Relaxed structures: amorphous Hf49Zr29Al22 oxide

A learned potential made each cell by melting and quenching, and DFT then relaxed it at 0 K.

A cell of the glass, with its volume free (Al8Hf17O66Zr10), relaxed in r2SCAN+rVV10:
101
Lattice="10.7863 0 0 0 10.7863 0 0 0 10.7863" pbc="T T T"
Hf 1.135 6.589 0.048
O 5.107 0.541 0.237
Zr 0.39 3.08 0.471
O 9.697 4.504 0.47
Hf 3.286 8.75 0.476
O 4.097 3.445 0.721
Hf 0.666 10.354 0.772
O 1.724 4.667 0.862
O 7.316 7.756 0.999
Hf 8.968 6.432 1.14
Hf 6.379 9.756 1.133
Hf 5.646 2.147 1.232
O 5.196 6.111 1.508
O 2.55 7.064 1.696
O 1.057 1.666 1.774
O 0.012 6.871 1.846
O 7.067 0.729 1.896
Hf 3.437 5.13 1.929
O 9.784 10.352 1.867
O 4.479 9.279 2.038
O 7.744 5.163 2.136
O 1.836 9.471 2.272
O 4.328 1.093 2.898
O 9.004 2.443 2.879
Hf 6.594 6.879 2.965
O 6.079 2.987 3.082
O 6.801 9.112 3.1
Zr 8.659 0.545 3.171
O 3.169 3.416 3.233
Al 1.771 2.242 3.296
O 8.576 7.157 3.439
Zr 1.398 7.522 3.409
Hf 3.343 10.186 3.454
Zr 7.813 3.908 3.729
O 2.827 5.88 3.811
O 1.844 0.755 4.306
O 0.927 3.417 4.291
Zr 5.339 1.742 4.524
O 6.552 5.349 4.486
O 0.171 6.32 4.511
O 5.498 7.492 4.512
O 2.742 8.607 4.647
O 6.911 0.449 4.654
O 0.098 9.013 4.737
Zr 2.867 4.338 5.091
Al 0.037 4.66 5.104
Hf 6.296 9.271 5.139
O 9.542 0.794 5.152
Zr 9.373 7.65 5.224
O 4.517 10.443 5.188
O 9.156 4.368 5.371
O 7.235 2.721 5.489
O 8.248 9.277 5.578
Hf 0.532 0.031 5.694
O 4.013 2.615 5.807
O 4.277 5.045 6.336
Zr 5.94 6.296 6.311
O 1.288 4.875 6.354
Hf 7.887 0.816 6.493
O 7.932 6.746 6.546
Zr 3.426 8.929 6.611
O 5.297 8.238 6.705
Al 8.207 3.757 6.778
O 1.682 9.927 7.119
O 10.42 7.159 7.175
O 2.718 7.14 7.305
O 0.644 1.36 7.396
O 6.642 4.418 7.391
Al 1.136 6.311 7.383
O 6.663 10.178 7.43
Hf 4.941 3.355 7.501
O 6.112 1.709 7.585
O 8.743 2.267 7.657
O 9.16 10.564 7.898
O 9.102 4.636 8.161
O 3.864 10.158 8.258
Hf 8.892 6.604 8.444
O 5.228 6.414 8.46
Al 10.038 1.225 8.559
Al 7.857 9.619 8.634
Al 3.429 6.114 8.669
Hf 2.118 0.523 8.751
O 3.753 4.363 8.85
O 3.932 1.866 8.884
Hf 5.469 0.343 8.986
O 1.498 5.776 8.994
O 7.549 7.963 8.991
O 0.28 0.177 9.686
O 1.679 2.495 9.844
Hf 8.333 3.746 9.858
O 9.749 2.281 10.028
Al 3.286 3.138 9.984
O 7.226 10.442 10.026
O 7.645 5.673 10.132
O 9.988 6.919 10.141
O 3.418 6.9 10.255
Zr 5.924 6.889 10.259
O 5.192 8.787 10.416
O 6.696 2.848 10.473
O 1.242 8.566 10.697
O 2.614 10.618 10.653

A cell of the glass, with its volume free (Al6Hf17O63Zr10), relaxed in r2SCAN+rVV10:
96
Lattice="10.3559 0 0 0 10.3559 0 0 0 10.3559" pbc="T T T"
O 0.273 3.31 0.168
Hf 6.569 6.517 0.25
O 6.065 8.52 0.543
Hf 9.904 7.884 0.684
O 7.764 4.949 0.926
Zr 2.082 10.335 0.893
Hf 9.799 1.84 1.199
O 7.847 2.079 1.185
O 2.472 6.207 1.316
O 5.462 3.294 1.399
Zr 3.9 4.602 1.426
O 3.608 8.966 1.377
O 8.121 7.428 1.521
O 5.861 0.385 1.609
O 0.029 5.879 1.638
O 9.172 9.907 1.64
O 5.424 6.066 1.986
O 0.928 8.455 2.085
Zr 7.248 9.289 2.104
O 3.334 0.933 2.418
O 2.538 3.652 2.446
O 0.849 1.055 2.476
Hf 8.703 4.98 2.716
O 9.744 3.178 2.873
Zr 5.998 1.963 2.954
Al 2.236 2.095 3.208
Hf 1.348 6.591 3.243
Al 5.848 6.676 3.536
O 5.888 8.452 3.489
Zr 3.768 9.447 3.483
Hf 10.263 9.62 3.452
O 7.421 3.526 3.686
O 7.501 0.769 3.77
O 3.168 7.47 3.784
O 9.889 5.831 4.053
O 7.416 6.038 4.107
O 8.403 8.772 4.088
O 1.994 9.915 4.293
O 5.029 0.468 4.372
O 5.069 2.979 4.472
Zr 9.069 2.301 4.631
O 0.448 8.017 4.564
O 4.965 5.664 4.653
O 1.929 5.525 4.828
O 10.089 0.625 4.937
O 2.342 2.283 4.923
Hf 6.394 4.307 5.31
Hf 6.543 9.624 5.262
Hf 9.103 7.132 5.382
Zr 3.514 6.637 5.732
O 4.679 8.549 5.747
O 10.101 3.651 5.768
Hf 3.938 1.969 6.019
O 7.773 2.775 6.127
Hf 1.121 10.079 6.189
Al 1.12 4.763 6.327
O 7.319 7.868 6.43
O 7.836 0.16 6.567
O 2.936 0.327 6.732
O 7.939 5.251 6.715
O 0.139 6.26 6.743
O 9.907 8.739 6.839
O 5.337 0.429 6.902
O 5.454 3.31 6.947
O 2.836 5.052 6.913
O 2.326 8.273 6.951
O 5.101 6.094 7.167
Al 3.966 9.353 7.168
Al 9.085 3.852 7.303
O 0.568 1.124 7.505
Hf 6.823 1.658 7.627
Al 6.792 6.276 7.639
O 3.143 2.716 7.75
Hf 8.153 9.062 8.027
O 0.505 4.016 8.068
Hf 0.742 7.599 8.201
Zr 4.183 4.504 8.313
O 8.254 2.892 8.629
Zr 1.468 2.222 8.835
O 4.34 8.882 8.848
O 7.345 7.377 8.892
O 7.053 0.044 9.047
O 6.48 4.96 9.03
O 2.239 6.353 9.001
O 5.67 2.086 9.335
O 9.615 8.857 9.323
O 10.093 6.424 9.576
O 3.233 0.855 9.915
O 2.914 3.975 10.015
O 4.591 5.96 10.034
O 1.625 8.61 9.968
Zr 5.201 0.068 10.053
O 0.576 0.85 10.198
Hf 7.001 3.339 10.239
Hf 3.385 7.581 10.225
Hf 1.099 5.121 10.303
